Relaxed structures: amorphous SiO2/HfO2 with an oxide layer of 50% Pa and 50% Ti

Each slab has the added oxide between SiO2 below and HfO2 above. Learned potentials melted, quenched and relaxed it. DFT then relaxed only its middle, for up to 12 steps.

A slab (Hf24O114Pa4Si24Ti4), relaxed in r2SCAN:
170
Lattice="10.5 0 0 0 10.5 0 0 0 29" pbc="T T F"
O 9.453 3.037 5.141
O 6.88 1.986 5.152
O 0.9 5.006 5.245
O 8.8 5.603 5.366
O 7.811 8.13 5.387
O 8.746 0.333 5.525
O 3.539 5.602 5.543
O 6.226 5.941 5.645
Si 8.409 1.913 5.728
O 4.389 0.881 5.804
Si 9.922 4.499 5.761
O 1.839 7.519 5.756
O 4.967 3.49 5.851
Si 2.026 5.938 6.009
Si 7.684 6.596 5.988
Si 5.539 1.998 6.075
O 10.185 8.838 6.074
Si 8.664 9.329 6.135
O 2.057 10.131 6.056
Si 4.941 5.082 6.161
Si 1.22 8.806 6.498
Si 3.386 0.126 6.846
O 8.416 2.32 7.299
O 10.035 4.465 7.39
O 3.985 9.291 7.531
O 5.978 1.661 7.62
O 1.813 5.718 7.61
O 7.998 6.759 7.603
O 8.048 9.364 7.655
O 4.933 5.23 7.765
O 3.024 1.074 8.089
O 1.264 8.725 8.12
O 1.68 3.224 8.188
Si 0.859 4.606 8.304
O 5.887 7.891 8.314
Si 7.259 2.281 8.414
Si 7.469 8.053 8.455
Si 4.512 8.521 8.833
O 6.957 3.806 8.878
O 4.472 3.132 9.014
Si 5.475 4.388 9.008
Si 2.897 3.173 9.362
O 3.636 7.311 9.468
Si 0.642 9.32 9.528
Si 3.136 0.445 9.669
O 7.789 1.437 9.685
O 9.92 10.418 9.682
O 0.224 4.943 9.751
O 4.425 9.901 9.824
O 2.796 4.698 10.045
O 7.928 7.847 9.975
O 1.916 10.024 10.193
O 10.256 2.431 10.273
O 5.282 5.356 10.291
O 0.05 8.045 10.33
Si 9.22 1.193 10.44
O 2.861 1.891 10.398
Si 3.749 5.983 10.409
Si 10.273 3.92 10.925
Si 9.118 7.867 11.058
O 8.719 4.186 11.383
O 3.672 6.399 11.951
O 8.882 1.166 12.057
O 9.317 6.587 12.081
O 0.717 4.135 12.204
O 8.694 8.963 12.164
Si 8.491 5.244 12.585
O 6.959 5.628 12.746
Hf 5.085 5.832 13.236
O 3.668 9.606 13.16
O 0.762 8.401 13.315
O 6.162 0.371 13.399
Ti 9.513 8.375 13.715
O 9.168 4.605 13.941
Si 4.653 0.111 13.977
Pa 8.016 1.197 14.007
O 4.667 4.192 14.089
Hf 0.912 4.687 14.121
O 3.87 1.524 14.203
O 2.154 6.234 14.249
Pa 2.512 8.282 14.446
O 4.942 7.332 14.485
O 9.255 9.953 14.63
O 1.812 3.1 14.69
O 8.908 7.085 14.788
O 1.53 0.515 15.101
Si 2.567 1.771 15.154
O 4.723 9.908 15.445
O 6.778 2.135 15.458
O 9.283 1.611 15.705
O 6.68 5.128 15.845
Hf 5.18 3.806 15.957
O 0.19 5.125 15.995
Ti 5.415 8.273 16.017
O 0.796 8.796 16.129
O 7.099 8.805 16.061
Ti 0.02 10.432 16.106
Pa 8.723 5.499 16.203
O 3.305 8.066 16.416
O 3.163 1.957 16.665
O 3.804 4.811 16.902
Pa 7.85 1.836 17.574
O 8.954 3.614 17.595
O 9.094 10.274 17.576
O 6.09 3.179 17.744
O 1.05 0.271 17.815
O 8.696 7.066 17.791
O 5.821 7.513 17.755
O 6.494 0.125 17.999
O 0.97 6.903 17.985
Hf 2.12 8.713 17.969
Hf 7.568 8.735 18.096
O 1.477 3.442 18.199
Hf 2.393 5.403 18.26
Ti 2.367 1.727 18.401
O 3.454 10.159 18.614
O 3.266 7.313 18.916
O 9.149 1.776 19.367
O 3.893 2.038 19.366
Hf 10.281 3.603 19.447
Hf 5.138 0.206 19.494
Hf 5.289 3.6 19.544
Hf 5.084 6.861 19.521
Hf 10.084 6.959 19.467
Hf 10.228 10.479 19.478
O 3.891 5.038 19.568
O 9.195 5.214 19.649
O 8.977 8.805 19.67
O 1.069 8.87 19.833
O 6.37 5.304 19.946
O 6.135 8.796 19.899
O 1.161 1.636 19.96
O 6.393 1.83 19.989
O 1.161 5.272 19.974
O 5.198 0.036 21.606
O 10.447 0.033 21.603
O 5.197 3.533 21.607
O 10.446 3.529 21.598
O 5.197 7.034 21.606
O 10.444 7.032 21.599
O 2.477 0.032 21.797
O 7.727 0.038 21.801
O 2.477 3.535 21.794
O 7.725 3.536 21.8
O 2.476 7.033 21.798
O 7.726 7.037 21.806
Hf 1.362 1.783 22.079
Hf 6.611 1.786 22.09
Hf 1.364 5.282 22.081
Hf 6.614 5.286 22.091
Hf 1.364 8.783 22.082
Hf 6.615 8.787 22.089
Hf 3.949 0.033 23.189
Hf 9.201 0.035 23.189
Hf 3.947 3.533 23.189
Hf 9.202 3.533 23.187
Hf 3.95 7.032 23.19
Hf 9.204 7.033 23.19
O -0.001 1.784 23.559
O 2.805 1.786 23.605
O 5.247 1.783 23.566
O 8.056 1.787 23.614
O 0 5.281 23.555
O 2.805 5.283 23.611
O 5.248 5.285 23.565
O 8.058 5.284 23.616
O 0 8.778 23.558
O 2.805 8.784 23.612
O 5.248 8.783 23.562
O 8.058 8.79 23.616

A slab (Hf24O114Pa4Si24Ti4), relaxed in r2SCAN:
170
Lattice="10.5 0 0 0 10.5 0 0 0 30" pbc="T T F"
O 8.882 0.385 5.34
O 0.942 1.291 5.433
O 3.593 0.827 5.567
O 0.524 9.231 5.562
O 6.196 0.616 5.652
O 0.556 6.672 5.794
Si 10.387 0.167 5.92
O 7.774 2.646 6.133
O 2.601 3.229 6.075
Si 7.65 1.052 6.186
Si 2.325 1.642 6.176
O 9.667 4.363 6.291
O 2.803 8.039 6.299
Si 1.197 8.036 6.415
O 5.389 7.23 6.482
Si 4.857 0.524 6.551
O 7.023 5.058 6.556
Si 8.195 3.984 6.912
O 4.294 5.002 6.887
Si 0.125 5.529 6.861
Si 5.708 5.776 7.144
Si 4.173 8.086 7.159
Si 2.924 4.26 7.29
O 4.696 9.592 7.252
O 10.269 0.291 7.53
O 1.544 5.079 7.521
O 7.701 0.554 7.738
O 2.305 1.253 7.779
O 4.858 1.587 7.808
O 9.619 6.216 7.954
O 0.794 8.129 8.012
O 8.791 8.791 8.434
Si 8.999 10.402 8.44
O 8.339 3.732 8.509
Si 3.509 1.893 8.686
O 3.242 3.494 8.695
O 5.988 5.991 8.731
O 3.883 7.493 8.653
Si 9.894 7.629 8.691
O 9.089 0.312 10.013
Si 8.231 3.733 10.094
O 3.52 1.286 10.171
Si 6.359 6.179 10.283
O 10.108 7.412 10.275
Si 3.959 7.63 10.252
O 9.785 3.919 10.501
O 4.416 9.198 10.575
O 7.6 2.383 10.698
O 7.298 4.935 10.659
O 7.147 7.499 10.83
O 4.89 6.474 10.909
O 2.545 7.35 10.968
Si 3.529 10.457 11.124
O 2.026 9.836 11.286
Ti 8.137 0.838 11.52
O 1.566 4.303 11.829
O 5.032 3.549 11.878
Si 10.453 4.302 11.916
Si 9.96 7.265 11.859
O 7.005 9.943 11.853
Si 2.151 8.419 12.118
Si 7.252 8.375 12.213
O 9.819 5.745 12.329
O 3.921 0.67 12.539
O 8.873 8.26 12.527
O 1.336 1.805 12.609
Pa 3.09 2.999 12.662
O 0.754 7.829 12.697
O 9.344 0.729 12.944
O 9.831 3.266 13.009
Si 6.108 3.417 13.125
O 6.855 1.937 13.157
O 3.244 8.646 13.27
Si 10.448 1.82 13.459
O 7.176 4.561 13.535
O 6.507 7.85 13.541
O 1.238 10.022 14.056
Ti 2.999 10.367 14.143
O 4.928 3.301 14.262
O 2.635 4.391 14.367
O 2.846 1.71 14.667
O 9.237 7.056 14.978
Pa 10.29 8.672 14.973
O 0.054 1.751 15.083
O 10.287 4.653 15.122
Pa 7.101 1.145 15.231
Hf 8.303 4.864 15.164
O 6.038 9.932 15.159
Ti 6.179 7.912 15.42
Ti 1.39 5.174 15.505
O 7.839 2.947 15.684
O 1.442 7.105 15.698
O 8.659 9.953 15.723
O 4.506 7.457 15.783
Hf 3.637 3.2 15.909
O 3.524 9.885 15.853
O 7.031 6.212 15.965
O 5.134 1.77 16.261
O 0.982 9.699 16.573
Hf 2.874 8.098 16.681
Hf 0.822 1.216 16.802
O 1.953 4.101 16.799
O 4.741 4.427 16.984
O 6.733 8.417 17.237
O 2.832 1.763 17.55
O 6.784 0.603 17.641
Pa 4.67 0.342 17.655
O 8.851 4.878 17.66
O 9.604 0.805 17.763
O 9.226 7.948 17.838
Hf 8.247 9.74 17.795
Hf 7.687 6.498 17.938
O 3.248 6.431 18.045
Si 4.556 5.378 18.238
O 3.163 9.355 18.275
O 0.595 2.569 18.63
O 5.897 6.118 18.627
O 0.506 6.192 19.072
O 0.528 9.657 19.32
Hf 9.991 4.365 19.397
Hf 2.575 2.634 19.647
O 4.042 4.51 19.573
O 4.278 1.06 19.664
Hf 10.079 7.883 19.731
Hf 10.132 1.018 19.753
O 8.45 6.397 19.927
O 8.517 9.786 19.856
Hf 2.403 6.166 19.997
O 8.855 2.711 20.077
O 1.517 4.261 20.214
O 3.85 7.894 20.175
Hf 2.421 9.5 20.159
O 1.642 1.054 20.413
O 1.439 7.83 20.681
O 6.079 2.74 21.137
O 6.039 9.74 21.144
O 5.984 6.219 21.296
O 9.536 4.621 21.549
O 3.566 2.741 21.644
O 9.475 0.865 21.678
Hf 5.108 1.01 21.706
Hf 5.076 4.462 21.73
O 3.472 5.963 21.747
Hf 5.091 7.997 21.721
O 9.437 8.029 21.66
O 3.595 9.872 21.78
Hf 7.988 2.728 22
Hf 7.987 6.231 22
Hf 7.988 9.729 22.003
O 7.098 0.979 22.625
O 7.099 4.479 22.618
O 7.097 7.979 22.627
O 1.073 2.719 22.657
O 1.072 6.224 22.659
O 1.071 9.723 22.668
Hf 0.009 0.977 23.373
Hf 0.011 4.477 23.36
Hf 0.01 7.977 23.369
O 4.15 0.975 23.546
O 4.152 4.479 23.545
Hf 2.823 2.724 23.593
Hf 2.824 6.226 23.595
O 4.154 7.977 23.556
Hf 2.824 9.723 23.599
O 9.295 2.727 23.72
O 9.293 6.221 23.715
O 9.293 9.723 23.726
O 1.784 0.977 24.442
O 1.784 4.472 24.433
O 1.783 7.971 24.44

A slab (Hf24O114Pa4Si24Ti4), relaxed in r2SCAN:
170
Lattice="10.5 0 0 0 10.5 0 0 0 29" pbc="T T F"
O 8.595 2.858 5.003
O 0.786 3.398 5.179
O 10.207 0.818 5.267
O 5.875 2.416 5.324
O 2.65 5.409 5.341
O 3.262 2.797 5.478
O 1.741 9.798 5.543
Si 10.053 2.413 5.605
O 3.583 8.041 5.551
O 4.184 0.282 5.763
Si 7.246 3.088 5.904
Si 2.167 3.931 5.882
Si 4.482 1.883 6.008
O 9.866 8.601 5.961
O 5.073 6.066 6.115
Si 3.209 9.513 6.138
Si 0.245 10.005 6.077
O 7.181 4.684 6.186
Si 3.532 6.531 6.155
O 7.477 7.368 6.153
Si 6.567 6.095 6.689
Si 8.673 8.107 6.985
O 10.048 2.59 7.215
O 7.49 2.323 7.313
O 2.063 4.099 7.517
O 4.572 2.184 7.597
O 2.935 6.519 7.676
O 3.147 9.309 7.741
O 0.291 10.341 7.667
O 8.343 9.506 7.78
Si 8.811 2.454 8.235
O 6.499 6.269 8.31
O 8.938 7.068 8.254
Si 2.335 5.307 8.587
Si 9.527 10.202 8.677
Si 4.087 2.856 9.039
O 8.654 3.795 9.087
O 3.685 4.449 9.13
O 8.987 1.151 9.154
Si 7.697 6.866 9.283
Si 3.324 8.945 9.322
O 2.885 1.915 9.664
O 4.819 9.354 9.838
O 1.369 5.401 9.877
O 3.174 7.422 9.953
O 7.259 8.284 9.954
O 10.008 9.473 10.014
O 5.307 2.81 10.098
O 2.126 9.624 10.143
O 8.295 5.967 10.459
Si 8.579 4.375 10.586
Si 5.92 8.589 10.795
Si 0.76 9.776 11.001
Si 2.345 1.735 11.202
O 5.41 7.081 11.184
O 9.938 4.01 11.326
Si 1.904 4.866 11.349
O 0.967 0.852 11.41
O 7.298 3.843 11.38
Si 3.826 6.927 11.363
Si 6.025 2.909 11.53
O 1.923 3.281 11.621
O 3.432 5.38 11.593
O 6.379 1.392 11.943
O 3.519 1.113 12.14
O 0.442 8.711 12.201
O 6.029 9.345 12.207
O 1.158 5.612 12.627
O 3.295 7.683 12.699
O 5.211 3.44 12.873
Ti 10.348 7.168 13.123
Hf 10.282 3.845 13.288
O 9.17 5.684 13.298
Pa 5.199 0.422 13.358
O 8.68 2.768 13.522
O 1.173 2.561 14.041
O 9.417 0.366 14.157
Hf 2.806 6.573 14.278
Ti 5.119 4.426 14.433
O 9.057 7.84 14.394
Si 8.37 1.551 14.499
O 3.101 4.522 14.53
O 0.938 7.394 14.536
O 6.829 1.06 14.567
O 4.91 6.322 14.69
O 3.534 1.016 14.935
O 6.937 4.724 15.035
Ti 2.552 2.718 15.107
Hf 8.485 5.941 15.241
O 5.071 9.3 15.174
Hf 10.071 9.408 15.225
O 10.178 4.585 15.287
O 4.992 3.329 15.843
O 3.183 7.763 15.834
O 1.318 9.966 15.868
O 8.625 2.147 16.046
Ti 5.245 7.672 16.054
Hf 3.221 9.856 16.135
O 7.158 7.425 16.269
O 1.656 2.856 16.617
O 8.719 9.839 16.589
Hf 10.236 3.408 16.947
O 8.548 5.037 17.096
Pa 6.697 3.762 17.208
O 5.732 5.58 17.742
O 3.666 0.362 17.761
Hf 8.314 0.92 17.844
O 4.786 8.161 17.794
O 6.342 1.768 17.916
Hf 8.035 8.303 17.958
O 10.337 1.151 18.111
O 9.949 7.835 18.079
O 8.625 2.944 18.39
O 3.719 3.928 18.457
O 0.435 4.357 18.568
O 7.616 9.968 18.92
O 2.196 8.982 19.202
Si 6.246 5.914 19.273
O 7.259 7.138 19.323
Pa 4.544 1.143 19.381
O 7.132 4.574 19.553
Hf 3.859 8.011 19.626
O 2.413 1.976 19.735
O 2.296 6.454 19.667
Hf 0.588 7.819 19.674
Hf 0.703 0.952 19.828
Pa 2.43 4.298 19.757
Hf 9.178 4.353 19.847
O 4.958 6.211 20.223
O 4.805 9.64 20.3
O 5.071 2.703 20.39
O 10.299 2.677 20.421
O 10.157 6.066 20.37
O 10.462 9.64 20.359
O 3.609 0.891 21.996
O 8.86 0.896 21.99
O 3.606 4.394 21.994
O 8.854 4.396 21.991
O 3.608 7.894 21.997
O 8.857 7.888 21.994
O 0.885 0.889 22.192
O 6.137 0.891 22.183
O 0.883 4.391 22.197
O 6.133 4.391 22.184
O 0.885 7.884 22.195
O 6.135 7.891 22.185
Hf 5.019 2.64 22.475
Hf 10.271 2.64 22.478
Hf 5.019 6.14 22.474
Hf 10.269 6.138 22.484
Hf 5.018 9.641 22.478
Hf 10.272 9.638 22.477
Hf 2.356 0.888 23.581
Hf 7.606 0.891 23.573
Hf 2.357 4.388 23.582
Hf 7.603 4.39 23.575
Hf 2.356 7.887 23.584
Hf 7.604 7.889 23.576
O 3.649 2.639 23.948
O 8.897 2.642 23.946
O 8.898 9.643 23.944
O 1.208 2.639 24.008
O 6.456 2.64 24.001
O 1.21 6.138 24.014
O 3.652 6.14 23.95
O 6.457 6.141 23.999
O 8.898 6.139 23.955
O 1.208 9.636 24.007
O 3.65 9.643 23.953
O 6.457 9.641 24.002

A slab (Hf24O114Pa4Si24Ti4), relaxed in r2SCAN:
170
Lattice="10.5 0 0 0 10.5 0 0 0 29" pbc="T T F"
O 2.804 2.815 5.103
O 8.186 3.61 5.085
O 4.209 0.537 5.314
O 5.684 2.677 5.251
O 9.304 6.249 5.341
O 0.268 4.088 5.424
O 7.726 0.898 5.468
O 0.856 7.983 5.526
Si 4.201 2.12 5.676
O 6.186 9.282 5.747
Si 7.235 2.443 5.759
Si 9.264 4.665 5.758
O 3.549 8.567 5.834
O 8.827 8.846 5.767
Si 1.425 3.113 5.995
Si 9.853 7.605 6.077
Si 4.667 9.713 6.135
Si 7.643 9.903 6.16
O 0.707 1.694 6.389
Si 2.077 8.446 6.509
O 1.689 9.894 7.114
O 4.124 2.274 7.282
O 8.797 4.752 7.312
O 7.365 2.613 7.381
O 1.978 3.761 7.38
Si 0.971 0.713 7.671
O 2.145 7.383 7.742
O 10.065 7.369 7.704
O 4.688 10.034 7.723
O 7.71 10.076 7.771
Si 2.926 2.761 8.249
Si 7.881 3.848 8.299
O 10.11 0.345 8.434
O 1.993 1.491 8.679
Si 0.854 7.152 8.707
O 6.549 4.307 9.008
Si 8.683 10.302 9.039
Si 4.836 10.049 9.341
O 9.024 3.366 9.381
O 7.223 6.638 9.4
O 3.491 3.559 9.524
O 0.952 5.757 9.472
O 5.721 8.748 9.763
O 5.623 0.86 9.899
O 0.772 8.313 9.871
O 8.451 8.894 9.873
O 8.157 0.903 10.109
O 3.425 10.139 10.137
Si 6.689 5.353 10.241
Si 7.105 8.041 10.225
O 5.144 5.365 10.742
Si 3.876 4.361 10.844
Si 9.176 3.684 10.945
Si 6.794 0.889 11.012
Si 1.054 5.583 11.079
O 7.843 4.643 11.224
O 0.059 4.385 11.387
O 2.611 5.259 11.438
Si 0.781 8.42 11.515
Si 2.814 10.409 11.636
O 6.944 7.262 11.681
O 1.535 0.908 11.846
O 6.824 10.023 11.93
O 9.22 2.475 12.037
O 0.618 6.855 11.97
O 2.249 8.916 12.031
O 6.644 2.107 12.064
O 4.105 3.439 12.138
O 10.201 9.394 12.21
O 3.96 0.424 12.664
Hf 10.461 0.706 13.083
Ti 6.741 6.765 13.431
O 4.981 6.225 13.528
Si 7.236 9.936 13.513
O 8.445 0.519 13.73
Pa 7.728 2.992 13.696
O 7.537 5.17 13.77
Pa 3.761 4.535 13.921
O 7.446 8.411 14.008
O 6.027 0.043 14.439
Ti 4.235 1.006 14.387
O 10.281 2.465 14.409
O 5.525 3.32 14.38
O 2.992 2.426 14.535
O 0.925 0.105 14.809
O 1.81 4.639 14.993
O 3.504 10.087 15.302
O 9.585 5.647 15.527
O 7.649 2.773 15.749
O 2.778 7.212 15.795
Pa 1.18 2.519 15.878
Ti 1.756 9.247 15.863
O 4.456 5.15 15.986
O 5.341 7.886 15.973
O 5.018 1.503 16.178
O 0.41 7.986 16.241
Hf 0.982 6.016 16.253
Si 4.259 6.779 16.425
Hf 5.403 9.882 16.393
Hf 5.818 3.435 16.469
O 6.976 5.04 16.908
Ti 8.761 4.983 16.942
O 0.192 4.215 17.201
O 10.39 1.694 17.415
O 1.805 9.791 17.529
O 2.494 3.021 17.599
O 6.936 10.259 17.585
O 9.113 6.487 18.002
O 4.223 6.741 18.024
O 9.563 9.715 18.126
O 4.372 9.962 18.121
Hf 8.595 0.825 18.221
O 1.466 6.349 18.227
O 8.43 3.135 18.352
O 5.442 3.072 18.498
Hf 0.094 8.11 18.458
Pa 0.22 3.06 19.197
Hf 3.581 2.861 19.303
Hf 3.01 6.741 19.53
O 6.767 8.232 19.541
Hf 5.892 9.958 19.529
Hf 2.756 10.109 19.477
O 1.914 1.528 19.578
O 7.106 1.086 19.709
Hf 7.905 6.704 19.666
O 1.667 8.421 19.723
Hf 7.099 3.179 19.817
O 9.657 1.456 19.988
O 3.59 4.753 19.974
O 6.81 5.065 19.983
O 4.369 1.065 20.097
O 9.774 4.647 20.092
O 9.511 7.918 20.111
O 4.167 8.506 20.127
O 2.945 3.017 21.703
O 8.196 3.025 21.706
O 2.95 6.523 21.702
O 8.198 6.521 21.708
O 2.948 10.028 21.706
O 8.2 10.021 21.707
O 0.224 3.022 21.902
O 5.474 3.02 21.9
O 0.226 6.521 21.896
O 5.476 6.523 21.904
O 0.225 10.021 21.904
O 5.478 10.022 21.898
Hf 4.359 1.27 22.19
Hf 9.611 1.271 22.191
Hf 4.363 4.771 22.186
Hf 9.61 4.771 22.191
Hf 4.364 8.273 22.188
Hf 9.612 8.27 22.191
Hf 1.697 3.02 23.29
Hf 6.944 3.02 23.29
Hf 1.698 6.52 23.285
Hf 6.948 6.521 23.294
Hf 1.698 10.021 23.292
Hf 6.947 10.021 23.29
O 0.549 1.272 23.718
O 2.99 1.273 23.666
O 5.798 1.27 23.717
O 8.239 1.274 23.661
O 0.551 4.774 23.716
O 2.992 4.77 23.656
O 5.8 4.771 23.715
O 8.241 4.773 23.666
O 0.551 8.268 23.717
O 2.992 8.273 23.658
O 5.801 8.275 23.718
O 8.242 8.271 23.664

A slab (Hf24O114Pa4Si24Ti4), relaxed in r2SCAN:
170
Lattice="10.5 0 0 0 10.5 0 0 0 29" pbc="T T F"
O 7.322 1.73 5.082
O 6.641 9.567 5.162
O 9.236 10.458 5.191
O 7.495 7.1 5.348
O 0.609 8.67 5.307
O 7.77 4.581 5.4
Si 7.697 0.242 5.635
O 1.306 0.767 5.551
O 10.034 6.24 5.614
O 2.22 6.694 5.808
O 4.83 7.526 5.75
Si 0.179 10.134 5.846
Si 6.352 8.117 5.894
O 3.028 2.708 6.021
Si 7.357 3.101 5.989
Si 8.454 5.959 5.99
O 4.219 4.967 6.11
Si 0.727 7.261 6.108
Si 3.73 6.478 6.375
O 5.844 3.1 6.606
Si 1.938 1.7 6.723
Si 4.263 3.494 6.777
O 8.655 2.882 6.917
O 7.672 0.173 7.269
O 0.671 2.4 7.524
O 6.643 8.289 7.477
O 0.143 10.117 7.476
O 8.443 6.073 7.624
O 0.541 7.594 7.708
O 2.887 0.908 7.809
O 3.634 6.554 7.972
Si 9.725 2.888 8.105
Si 7.491 9.409 8.278
O 3.903 3.24 8.369
Si 0.024 8.908 8.556
O 10.012 4.357 8.74
O 8.879 8.758 8.78
Si 3.577 1.763 9.013
Si 8.944 5.525 9.081
O 9.424 1.832 9.324
O 4.779 0.788 9.418
O 5.337 5.24 9.463
Si 4.04 6.223 9.484
O 6.95 10.218 9.552
O 6.518 2.586 9.714
O 7.761 4.807 9.88
Si 6.195 1.031 10.114
O 9.51 6.61 10.144
O 4.237 7.708 10.142
O 0.446 8.957 10.087
Si 6.339 4.156 10.176
O 2.85 1.996 10.425
O 2.894 5.495 10.373
Si 9.811 1.565 10.882
Ti 9.443 8.221 11.009
O 0.751 0.981 11.227
O 2.877 9.893 11.201
O 8.933 0.253 11.386
Si 3.595 8.468 11.442
Si 2.323 0.893 11.513
O 7.516 8.536 11.458
O 9.552 2.949 11.677
O 5.934 4.051 11.721
O 6.337 0.852 11.752
Si 2.607 5.745 11.963
O 2.602 7.384 12.158
O 4.92 8.792 12.323
O 1.227 5.011 12.358
Si 6.344 8.054 12.494
O 6.129 6.492 12.612
Ti 7.642 10.452 12.616
O 9.918 8.085 12.692
Ti 10.079 4.307 12.803
Si 5.458 5.027 12.92
O 3.838 5.166 12.858
O 8.927 5.576 12.892
O 2.653 1.33 13.024
O 7.006 8.862 13.785
O 8.332 0.891 14.018
O 6.023 4.467 14.281
O 9.531 3.239 14.366
Hf 9.449 6.99 14.361
Ti 2.769 1.558 14.852
O 0.19 5.58 14.963
Si 8.583 2.079 15.064
O 7.698 6.579 15.287
O 4.427 1.836 15.407
O 1.773 2.958 15.457
O 4.534 8.872 15.474
O 2.222 0.06 15.749
O 7.188 2.649 15.656
O 9.524 8.568 15.67
Hf 0.149 3.889 16.029
Pa 6.442 8.305 16.04
Hf 6.811 4.792 16.075
O 5.255 6.153 16.137
O 6.758 10.375 16.209
O 9.54 1.924 16.396
O 2.705 7.06 16.666
Hf 5.817 1.509 16.787
O 8.776 4.553 16.766
Pa 3.092 9.084 16.978
O 5.535 3.75 17.588
Hf 9.669 8.873 17.556
Pa 3.975 5.744 17.792
O 4.455 0.344 17.87
O 5.052 7.936 17.909
O 7.065 5.842 18.049
O 7.716 8.526 17.967
O 1.171 9.156 18.033
O 0.118 3.669 18.159
O 10.28 7.013 18.156
O 7.115 1.828 18.424
Hf 9.079 2.12 18.446
O 9.76 0.248 18.471
O 2.724 4.226 18.468
Hf 9.048 5.419 18.646
O 2.932 6.844 19.294
Hf 6.277 3.618 19.562
O 8.281 3.76 19.562
Pa 6.532 7.467 19.583
Hf 0.967 0.162 19.747
O 2.416 1.693 19.681
Hf 4.179 0.363 19.827
Hf 1.419 3.523 19.77
Hf 1.13 7.347 19.759
O 2.688 9.576 19.844
O 8.316 6.7 20.02
O 5.352 5.444 20.057
O 10.419 2.043 20.201
O 0.331 5.455 20.191
O 5.13 2.144 20.297
O 5.348 9.205 20.306
O 10.498 8.968 20.355
O 1.277 0.306 21.947
O 6.526 0.306 21.937
O 1.275 3.804 21.944
O 6.524 3.809 21.937
O 1.277 7.31 21.942
O 6.525 7.306 21.935
O 3.998 0.31 22.129
O 9.251 0.307 22.137
O 3.994 3.807 22.128
O 9.249 3.808 22.136
O 3.999 7.308 22.136
O 9.247 7.31 22.131
Hf 5.114 2.059 22.416
Hf 10.366 2.058 22.428
Hf 5.112 5.557 22.418
Hf 10.362 5.561 22.422
Hf 5.115 9.059 22.416
Hf 10.367 9.058 22.427
Hf 2.533 0.307 23.528
Hf 7.778 0.306 23.523
Hf 2.528 3.806 23.526
Hf 7.775 3.807 23.523
Hf 2.528 7.307 23.527
Hf 7.775 7.307 23.521
O 1.234 2.059 23.904
O 3.678 2.058 23.945
O 6.482 2.06 23.89
O 8.923 2.057 23.949
O 1.231 5.562 23.895
O 3.673 5.553 23.947
O 6.478 5.558 23.893
O 8.921 5.56 23.946
O 1.236 9.056 23.902
O 3.679 9.061 23.946
O 6.483 9.058 23.891
O 8.924 9.055 23.95
